Relaxed structures from a DFT study of the step SiH4(g) → SiH3* + H* (at neighbouring atoms of two dimers in one row (bare Ge and bare Ge)) on clean Si(001)-2×1

They can include metastable forms, forms that only their symmetry keeps from distorting, and reference structures, such as a clean host or a free molecule. Many lattices were held, and may come from another functional. Learned potentials proposed many of the starting structures, and made any amorphous part.

A slab (2 Ge, 36 H and 111 Si atoms), relaxed in r2SCAN+rVV10 with the first 64 atoms held:
149
Lattice="15.3748 0 0 0 15.3748 0 0 0 22" pbc="T T F"
H 1.922 0.789 4.75
H 5.766 0.789 4.75
H 9.609 0.789 4.75
H 13.453 0.789 4.75
H 1.922 3.055 4.75
H 5.766 3.055 4.75
H 9.609 3.055 4.75
H 13.453 3.055 4.75
H 1.922 4.633 4.75
H 5.766 4.633 4.75
H 9.609 4.633 4.75
H 13.453 4.633 4.75
H 1.922 6.899 4.75
H 5.766 6.899 4.75
H 9.609 6.899 4.75
H 13.453 6.899 4.75
H 1.922 8.476 4.75
H 5.766 8.476 4.75
H 9.609 8.476 4.75
H 13.453 8.476 4.75
H 1.922 10.742 4.75
H 5.766 10.742 4.75
H 9.609 10.742 4.75
H 13.453 10.742 4.75
H 1.922 12.32 4.75
H 5.766 12.32 4.75
H 9.609 12.32 4.75
H 13.453 12.32 4.75
H 1.922 14.586 4.75
H 5.766 14.586 4.75
H 9.609 14.586 4.75
H 13.453 14.586 4.75
Si 1.922 1.922 5.718
Si 5.766 1.922 5.718
Si 9.609 1.922 5.718
Si 13.453 1.922 5.718
Si 1.922 5.766 5.718
Si 5.766 5.766 5.718
Si 9.609 5.766 5.718
Si 13.453 5.766 5.718
Si 1.922 9.609 5.718
Si 5.766 9.609 5.718
Si 9.609 9.609 5.718
Si 13.453 9.609 5.718
Si 1.922 13.453 5.718
Si 5.766 13.453 5.718
Si 9.609 13.453 5.718
Si 13.453 13.453 5.718
Si 0 1.922 7.077
Si 3.844 1.922 7.077
Si 7.687 1.922 7.077
Si 11.531 1.922 7.077
Si 0 5.766 7.077
Si 3.844 5.766 7.077
Si 7.687 5.766 7.077
Si 11.531 5.766 7.077
Si 0 9.609 7.077
Si 3.844 9.609 7.077
Si 7.687 9.609 7.077
Si 11.531 9.609 7.077
Si 0 13.453 7.077
Si 3.844 13.453 7.077
Si 7.687 13.453 7.077
Si 11.531 13.453 7.077
Si 3.898 0.003 8.422
Si 7.666 -0.001 8.431
Si 11.589 -0.001 8.431
Si 15.358 0.002 8.429
Si 3.862 3.844 8.436
Si 7.629 3.845 8.436
Si 11.543 3.841 8.437
Si 15.31 3.843 8.43
Si 3.909 7.685 8.427
Si 7.681 7.693 8.448
Si 11.589 7.69 8.439
Si 15.362 7.686 8.432
Si 3.861 11.531 8.431
Si 7.632 11.529 8.433
Si 11.552 11.53 8.432
Si 15.315 11.531 8.427
Si 1.949 0.003 9.685
Si 9.633 0.004 9.69
Si 1.889 3.845 9.688
Si 9.58 3.855 9.704
Si 1.957 7.684 9.686
Si 9.649 7.694 9.727
Si 1.893 11.53 9.686
Si 9.589 11.509 9.693
Si 5.779 0.015 9.871
Si 13.482 0.008 9.88
Si 13.424 3.844 9.886
Si 5.739 3.852 9.892
Si 5.788 7.677 9.885
Si 13.485 7.677 9.882
Si 5.739 11.526 9.883
Si 13.43 11.527 9.882
Si 1.918 1.922 11.012
Si 9.605 1.919 11.023
Si 1.922 5.765 11.018
Si 9.59 5.764 11.039
Si 1.923 9.608 11.009
Si 9.614 13.44 10.989
Si 1.917 13.454 11.006
Si 9.601 9.628 11.066
Si 5.758 1.925 11.292
Si 13.449 1.923 11.296
Si 5.781 5.766 11.312
Si 13.444 5.759 11.297
Si 5.75 9.601 11.285
Si 13.467 9.6 11.28
Si 5.727 13.468 11.259
Si 13.468 13.458 11.274
Si 3.732 1.82 12.545
Si 11.421 1.824 12.55
Si 0.102 2.029 12.547
Si 0.1 5.656 12.546
Si 3.743 5.874 12.547
Si 3.734 9.497 12.546
Si 7.767 9.565 12.523
Si 0.11 9.709 12.54
Si 0.107 13.348 12.543
Si 7.759 13.461 12.468
Si 3.725 13.566 12.545
Si 11.441 13.566 12.51
Si 7.776 2.055 12.558
Si 7.814 5.704 12.553
Si 11.422 5.87 12.554
Si 11.474 9.447 12.572
Si 0.989 0.003 13.28
Si 8.693 0.056 13.273
Si 2.853 3.85 13.282
Si 10.524 3.853 13.275
Si 0.987 7.679 13.283
Si 2.853 11.529 13.274
Si 10.746 11.501 13.292
Ge 8.437 7.657 13.805
Ge 8.363 11.533 13.753
Si 3.214 0.005 14.007
Si 0.627 3.843 14.003
Si 8.302 3.869 13.98
Si 3.212 7.685 14.005
Si 10.922 7.66 14.04
Si 0.628 11.528 13.994
Si 10.914 15.367 13.993
H 7.768 7.681 15.193
Si 7.725 11.657 16.034
H 6.241 11.662 16.09
H 8.25 12.913 16.62
H 8.253 10.488 16.776

A slab (2 Ge, 36 H and 111 Si atoms), relaxed in rev-vdW-DF2 with the first 64 atoms held:
149
Lattice="15.3748 0 0 0 15.3748 0 0 0 22" pbc="T T F"
H 1.922 0.789 4.75
H 5.766 0.789 4.75
H 9.609 0.789 4.75
H 13.453 0.789 4.75
H 1.922 3.055 4.75
H 5.766 3.055 4.75
H 9.609 3.055 4.75
H 13.453 3.055 4.75
H 1.922 4.633 4.75
H 5.766 4.633 4.75
H 9.609 4.633 4.75
H 13.453 4.633 4.75
H 1.922 6.899 4.75
H 5.766 6.899 4.75
H 9.609 6.899 4.75
H 13.453 6.899 4.75
H 1.922 8.476 4.75
H 5.766 8.476 4.75
H 9.609 8.476 4.75
H 13.453 8.476 4.75
H 1.922 10.742 4.75
H 5.766 10.742 4.75
H 9.609 10.742 4.75
H 13.453 10.742 4.75
H 1.922 12.32 4.75
H 5.766 12.32 4.75
H 9.609 12.32 4.75
H 13.453 12.32 4.75
H 1.922 14.586 4.75
H 5.766 14.586 4.75
H 9.609 14.586 4.75
H 13.453 14.586 4.75
Si 1.922 1.922 5.718
Si 5.766 1.922 5.718
Si 9.609 1.922 5.718
Si 13.453 1.922 5.718
Si 1.922 5.766 5.718
Si 5.766 5.766 5.718
Si 9.609 5.766 5.718
Si 13.453 5.766 5.718
Si 1.922 9.609 5.718
Si 5.766 9.609 5.718
Si 9.609 9.609 5.718
Si 13.453 9.609 5.718
Si 1.922 13.453 5.718
Si 5.766 13.453 5.718
Si 9.609 13.453 5.718
Si 13.453 13.453 5.718
Si 0 1.922 7.077
Si 3.844 1.922 7.077
Si 7.687 1.922 7.077
Si 11.531 1.922 7.077
Si 0 5.766 7.077
Si 3.844 5.766 7.077
Si 7.687 5.766 7.077
Si 11.531 5.766 7.077
Si 0 9.609 7.077
Si 3.844 9.609 7.077
Si 7.687 9.609 7.077
Si 11.531 9.609 7.077
Si 0 13.453 7.077
Si 3.844 13.453 7.077
Si 7.687 13.453 7.077
Si 11.531 13.453 7.077
Si 3.897 0.004 8.434
Si 11.59 0 8.443
Si 15.358 0.002 8.44
Si 3.861 3.844 8.448
Si 7.629 3.844 8.449
Si 11.541 3.841 8.449
Si 15.31 3.843 8.443
Si 3.909 7.685 8.44
Si 11.591 7.69 8.449
Si 15.363 7.686 8.444
Si 3.861 11.531 8.442
Si 7.633 11.529 8.445
Si 11.552 11.53 8.443
Si 15.315 11.531 8.44
Si 7.666 15.373 8.442
Si 7.681 7.693 8.458
Si 1.947 0.003 9.711
Si 9.633 0.005 9.715
Si 1.89 3.845 9.713
Si 9.581 3.855 9.73
Si 1.956 7.684 9.712
Si 9.649 7.692 9.747
Si 1.895 11.529 9.711
Si 9.592 11.508 9.719
Si 5.78 0.017 9.888
Si 13.483 0.009 9.899
Si 13.422 3.844 9.906
Si 5.737 3.853 9.911
Si 5.789 7.676 9.904
Si 13.487 7.676 9.901
Si 5.739 11.525 9.901
Si 13.429 11.527 9.901
Si 1.918 1.922 11.049
Si 1.922 9.607 11.046
Si 9.615 13.44 11.025
Si 1.918 13.454 11.042
Si 9.606 1.919 11.06
Si 1.922 5.765 11.055
Si 9.591 5.765 11.076
Si 9.599 9.625 11.098
Si 5.758 1.925 11.318
Si 13.448 1.923 11.323
Si 5.781 5.766 11.34
Si 13.442 5.759 11.324
Si 5.747 9.6 11.31
Si 13.465 9.6 11.305
Si 5.723 13.469 11.282
Si 13.469 13.459 11.3
Si 7.753 13.466 12.506
Si 3.737 1.811 12.589
Si 11.427 1.815 12.597
Si 0.096 2.037 12.592
Si 7.77 2.066 12.601
Si 0.093 5.646 12.589
Si 7.81 5.693 12.595
Si 3.748 5.883 12.592
Si 11.426 5.88 12.601
Si 11.475 9.432 12.61
Si 3.738 9.488 12.592
Si 7.762 9.557 12.562
Si 0.103 9.717 12.584
Si 0.102 13.339 12.586
Si 3.73 13.576 12.591
Si 11.446 13.581 12.553
Si 0.99 0.002 13.326
Si 8.698 0.062 13.322
Si 2.85 3.85 13.327
Si 10.52 3.852 13.32
Si 0.987 7.679 13.328
Si 2.851 11.529 13.319
Si 10.752 11.504 13.337
Ge 8.352 11.532 13.803
Ge 8.443 7.649 13.861
Si 3.232 0.006 14.096
Si 0.608 3.843 14.091
Si 8.283 3.869 14.066
Si 3.228 7.684 14.095
Si 10.948 7.66 14.135
Si 0.609 11.527 14.082
Si 10.935 15.368 14.086
H 7.747 7.678 15.254
H 6.201 11.667 16.14
Si 7.697 11.664 16.094
H 8.22 12.934 16.683
H 8.226 10.49 16.85

A slab (2 Ge, 36 H and 111 Si atoms), relaxed in PBEsol with the first 64 atoms held:
149
Lattice="15.3748 0 0 0 15.3748 0 0 0 22" pbc="T T F"
H 1.922 0.789 4.75
H 5.766 0.789 4.75
H 9.609 0.789 4.75
H 13.453 0.789 4.75
H 1.922 3.055 4.75
H 5.766 3.055 4.75
H 9.609 3.055 4.75
H 13.453 3.055 4.75
H 1.922 4.633 4.75
H 5.766 4.633 4.75
H 9.609 4.633 4.75
H 13.453 4.633 4.75
H 1.922 6.899 4.75
H 5.766 6.899 4.75
H 9.609 6.899 4.75
H 13.453 6.899 4.75
H 1.922 8.476 4.75
H 5.766 8.476 4.75
H 9.609 8.476 4.75
H 13.453 8.476 4.75
H 1.922 10.742 4.75
H 5.766 10.742 4.75
H 9.609 10.742 4.75
H 13.453 10.742 4.75
H 1.922 12.32 4.75
H 5.766 12.32 4.75
H 9.609 12.32 4.75
H 13.453 12.32 4.75
H 1.922 14.586 4.75
H 5.766 14.586 4.75
H 9.609 14.586 4.75
H 13.453 14.586 4.75
Si 1.922 1.922 5.718
Si 5.766 1.922 5.718
Si 9.609 1.922 5.718
Si 13.453 1.922 5.718
Si 1.922 5.766 5.718
Si 5.766 5.766 5.718
Si 9.609 5.766 5.718
Si 13.453 5.766 5.718
Si 1.922 9.609 5.718
Si 5.766 9.609 5.718
Si 9.609 9.609 5.718
Si 13.453 9.609 5.718
Si 1.922 13.453 5.718
Si 5.766 13.453 5.718
Si 9.609 13.453 5.718
Si 13.453 13.453 5.718
Si 0 1.922 7.077
Si 3.844 1.922 7.077
Si 7.687 1.922 7.077
Si 11.531 1.922 7.077
Si 0 5.766 7.077
Si 3.844 5.766 7.077
Si 7.687 5.766 7.077
Si 11.531 5.766 7.077
Si 0 9.609 7.077
Si 3.844 9.609 7.077
Si 7.687 9.609 7.077
Si 11.531 9.609 7.077
Si 0 13.453 7.077
Si 3.844 13.453 7.077
Si 7.687 13.453 7.077
Si 11.531 13.453 7.077
Si 3.902 0.004 8.422
Si 7.667 -0.001 8.429
Si 11.594 -0.001 8.432
Si 15.358 0.002 8.427
Si 3.862 3.844 8.435
Si 7.623 3.844 8.436
Si 11.542 3.841 8.435
Si 15.304 3.843 8.43
Si 3.915 7.685 8.427
Si 7.683 7.693 8.447
Si 11.594 7.69 8.439
Si 15.363 7.686 8.431
Si 3.861 11.53 8.43
Si 7.626 11.529 8.432
Si 11.552 11.53 8.43
Si 15.307 11.531 8.428
Si 1.95 0.004 9.684
Si 9.634 0.002 9.691
Si 1.888 3.845 9.686
Si 9.578 3.854 9.702
Si 1.959 7.683 9.685
Si 9.651 7.696 9.727
Si 1.891 11.529 9.684
Si 9.587 11.508 9.689
Si 5.784 0.017 9.868
Si 13.486 0.008 9.879
Si 13.419 3.843 9.885
Si 5.735 3.853 9.892
Si 5.794 7.676 9.885
Si 13.49 7.676 9.882
Si 5.736 11.524 9.883
Si 13.424 11.527 9.883
Si 1.918 1.923 11.015
Si 9.606 1.918 11.026
Si 1.922 5.765 11.02
Si 9.595 5.763 11.04
Si 1.921 9.607 11.011
Si 9.613 13.436 10.991
Si 1.916 13.454 11.007
Si 9.602 9.632 11.069
Si 5.759 1.925 11.286
Si 13.449 1.923 11.29
Si 5.784 5.767 11.311
Si 13.444 5.758 11.292
Si 5.748 9.598 11.282
Si 13.465 9.6 11.276
Si 5.72 13.469 11.25
Si 13.468 13.459 11.269
Si 3.736 1.803 12.542
Si 11.426 1.805 12.549
Si 0.098 2.047 12.545
Si 0.095 5.636 12.542
Si 3.747 5.892 12.543
Si 3.734 9.479 12.542
Si 7.765 9.559 12.524
Si 0.105 9.726 12.537
Si 0.104 13.33 12.539
Si 7.751 13.462 12.461
Si 3.726 13.587 12.543
Si 11.443 13.589 12.506
Si 7.772 2.077 12.555
Si 7.816 5.687 12.55
Si 11.428 5.882 12.555
Si 11.475 9.426 12.571
Si 1 0.003 13.23
Si 8.711 0.068 13.224
Si 2.84 3.851 13.231
Si 10.511 3.851 13.222
Si 0.997 7.678 13.232
Si 2.841 11.53 13.22
Si 10.732 11.501 13.228
Ge 8.364 11.534 13.747
Ge 8.45 7.646 13.794
Si 3.209 0.008 14.031
Si 0.63 3.843 14.027
Si 8.307 3.87 14.005
Si 3.206 7.684 14.027
Si 0.632 11.528 14.017
Si 10.915 15.367 14.023
Si 10.924 7.656 14.066
H 7.78 7.671 15.193
Si 7.793 11.665 16.048
H 6.299 11.692 16.148
H 8.359 12.924 16.629
H 8.328 10.475 16.78
